Relaxed surfaces of YAlTeO6 (P312)

Miller indices refer to the conventional cell with roughly a = 5.0 Å, c = 4.9 Å. A slab's termination, or an adsorbate's site, needn't be the most stable one. Unless it was free, the lattice is the bulk crystal's, which may come from another functional.

A (10-11) slab (4 Al, 24 O, 4 Te and 4 Y atoms), relaxed in r2SCAN with the first 15 atoms held:
36
Lattice="5.0172 0 0 2.5086 6.546 0 0 0 27.3256" pbc="T T F"
O 5.692 5.5 11.123
Al 5.017 3.754 11.499
O 4.107 2.098 11.774
Y 0 0 12.041
O 3.433 4.454 12.302
Te 2.509 2.792 12.583
O 1.834 1.035 12.971
O 5.927 3.678 13.176
O 6.602 6.535 14.15
O 3.183 2.616 14.373
Al 2.509 0.87 14.749
O 4.107 5.76 15.023
Y 5.017 3.662 15.291
O 0.924 1.569 15.552
Te 2.509 6.454 15.832
O 3.979 5.761 7.727
O 0.71 1.801 7.942
Al 5.101 0.228 8.438
O 6.638 5.042 8.492
Y 2.318 2.844 8.789
O 3.42 0.812 9.01
Te 5.01 5.653 9.287
O 4.365 3.888 9.729
O 0.948 0.013 10.069
O 1.577 2.862 10.923
O 6.809 4.731 16.313
O 3.412 0.815 16.44
O 4.033 3.665 17.39
O 3.17 6.339 17.649
Al 2.467 4.611 18.1
Y 2.586 0.816 18.447
O 1.583 2.897 18.432
O 5.909 5.262 18.894
Te 4.888 3.565 19.068
O 4.277 1.849 19.525
O 3.433 4.572 19.711

A (2-1-12) slab (6 Al, 36 O, 6 Te and 6 Y atoms), relaxed in r2SCAN:
54
Lattice="7.0102 0 0 0 8.69 0 0 0 26.5144" pbc="T T F"
O 6.8 0.036 7.755
O 1.886 7.07 8.521
O 1.929 1.541 8.598
Y 3.39 0.146 8.939
Al 0.237 1.383 8.998
Te 0.111 7.352 8.977
O 5.227 7.059 9.134
O 5.262 1.562 9.167
O 4.803 4.34 9.378
O 0.138 2.853 10.123
O 0.12 5.811 10.121
O 0.321 8.685 10.296
Te 5.238 2.92 10.507
Al 5.216 5.751 10.49
Y 1.786 4.294 10.681
O 3.356 5.943 10.946
O 3.368 2.719 10.996
O 3.253 0.022 11.174
O 5.554 4.359 11.77
O 5.365 7.068 11.949
O 5.384 1.638 11.98
Al 3.52 1.464 12.381
Te 3.494 7.225 12.358
Y 6.912 0.012 12.526
O 1.612 7.112 12.748
O 1.63 1.568 12.761
O 1.411 4.341 12.901
O 3.804 8.686 13.613
O 3.603 2.767 13.766
O 3.585 5.913 13.753
Y 5.313 4.357 13.988
Al 1.695 5.809 14.133
Te 1.721 2.88 14.156
O 6.841 5.983 14.534
O 6.86 2.723 14.565
O 6.671 0.014 14.744
O 1.962 4.367 15.341
O 1.847 7.064 15.518
O 1.859 1.598 15.568
Y 3.429 8.639 15.833
Al 7.009 1.406 16.024
Te 6.987 7.265 16.007
O 4.894 4.34 16.218
O 5.094 1.466 16.394
O 5.076 7.198 16.392
O 0.411 8.685 17.137
O 6.963 5.907 17.347
O 6.998 2.714 17.381
Te 5.104 3.007 17.538
Al 4.977 5.728 17.516
Y 1.825 4.491 17.576
O 3.286 5.886 17.916
O 3.329 2.725 17.993
O 5.425 4.381 18.759

A (10-10) slab (3 Al, 18 O, 3 Te and 3 Y atoms), relaxed in r2SCAN with the first 9 atoms held:
27
Lattice="4.896 0 0 0 5.0172 0 0 0 26.895" pbc="T T F"
Al 2.448 2.509 11.995
O 1.392 0.924 12.131
O 3.504 4.093 12.131
O 3.504 1.599 13.299
O 1.392 3.418 13.299
Te 2.448 0 13.443
O 1.392 0.675 14.9
Y 0 2.509 14.892
O 3.504 4.343 14.9
O 3.354 1.47 7.719
O 1.542 3.547 7.719
Al 2.448 0 8.021
O 1.289 0.952 9.019
Te 2.448 2.509 9.042
O 3.607 4.065 9.019
O 3.473 1.801 10.531
O 1.423 3.216 10.531
Y 0 0 10.608
Al 2.448 0 16.314
O 3.492 1.59 16.498
O 1.404 3.427 16.498
O 1.389 0.919 17.603
O 3.507 4.099 17.603
Te 2.448 2.509 17.894
Y 0 0 18.886
O 3.549 1.72 19.204
O 1.347 3.297 19.204

A (11-22) slab (6 Al, 36 O, 6 Te and 6 Y atoms), relaxed in r2SCAN:
54
Lattice="7.0102 0 0 0 8.69 0 0 0 24.63" pbc="T T F"
O 6.113 0.013 7.479
O 5.721 2.61 7.806
O 5.567 6.291 7.834
O 1.521 2.774 7.913
O 1.484 0.047 7.992
O 1.481 6.086 7.992
Te 0.202 1.511 8.071
Al 0.199 7.236 8.075
Y 3.781 8.476 8.123
O 4.095 4.331 9.324
Y 1.81 4.562 9.386
O 3.946 1.462 9.515
Al 5.277 2.879 9.601
Te 5.314 5.786 9.641
O 3.842 7.071 9.669
O 6.745 1.517 9.881
O 6.536 4.333 9.864
O 6.698 7.158 9.872
O 2.263 8.647 11.156
O 2.117 2.737 11.264
O 2.11 5.927 11.34
Te 3.481 1.417 11.422
O 4.899 2.726 11.449
O 4.92 5.91 11.526
Al 3.497 7.213 11.527
Y 6.991 8.631 11.561
O 4.711 8.658 11.732
O 0.504 4.313 12.898
O 0.294 1.565 13.104
Al 1.718 2.868 13.103
Y 5.234 4.286 13.069
Te 1.733 5.762 13.208
O 0.315 7.071 13.181
O 3.105 1.582 13.29
O 3.098 7.082 13.366
O 2.952 4.302 13.474
O 5.48 5.862 14.749
O 5.527 2.813 14.758
O 5.689 8.678 14.766
Te 6.911 1.441 14.989
O 1.372 2.726 14.961
Al 6.948 7.224 15.029
O 1.268 5.807 15.115
Y 3.405 0.217 15.244
O 1.119 8.676 15.306
Y 1.433 4.131 16.507
O 3.733 1.741 16.638
Al 5.015 2.891 16.555
O 3.731 4.392 16.638
Te 5.012 5.856 16.56
O 3.693 7.119 16.717
O 6.658 1.946 16.796
O 6.504 6.955 16.824
O 6.112 4.358 17.151

A (20-21) slab (6 Al, 36 O, 6 Te and 6 Y atoms), relaxed in r2SCAN with the first 22 atoms held:
54
Lattice="5.0172 0 0 2.5086 10.7127 0 0 0 27.76" pbc="T T F"
Y 0 0 11.595
O 6.602 6.867 11.622
Al 5.017 7.888 11.926
O 1.834 1.269 12.167
O 3.433 8.798 12.478
O 4.107 6.393 12.689
O 3.183 3.2 13.024
Te 2.509 7.3 13.25
O 5.927 8.324 13.546
O 4.093 0.629 13.607
Y 5.017 4.475 13.581
Al 2.509 1.65 13.912
O 1.834 5.744 14.153
O 0.924 2.561 14.464
O 1.599 0.156 14.675
O 3.183 7.675 15.01
Te 5.017 1.063 15.235
O 3.418 2.087 15.532
O 4.093 5.105 15.593
Y 5.017 8.95 15.566
Al 2.509 6.125 15.897
O 6.851 10.219 16.138
O 3.954 8.687 7.645
Al 2.49 9.42 8.281
O 6.033 10.367 8.375
O 6.555 7.951 8.69
O 5.704 4.9 9.09
Te 4.998 9 9.218
O 1.521 2.415 9.705
Y 2.308 6.065 9.664
O 3.441 10.082 9.656
Al 5.134 3.562 10.068
O 4.301 7.494 10.183
O 3.472 4.303 10.469
O 4.163 1.949 10.701
O 5.73 9.397 10.989
Te 2.533 2.791 11.222
O 0.987 3.905 11.683
O 5.957 7.034 16.509
O 1.611 4.622 16.701
O 0.617 1.478 17.013
Te 5.023 5.481 17.303
Y 2.579 2.759 17.396
O 3.44 6.592 17.491
O 3.933 9.552 17.581
Al 4.892 0.016 17.915
O 4.234 3.98 18.094
O 3.302 0.854 18.499
O 6.487 9.235 18.711
O 5.771 6.043 18.968
Y 2.431 7.366 19.151
Te 4.781 10.039 19.184
O 0.809 0.448 19.504
O 4.221 8.55 20.171
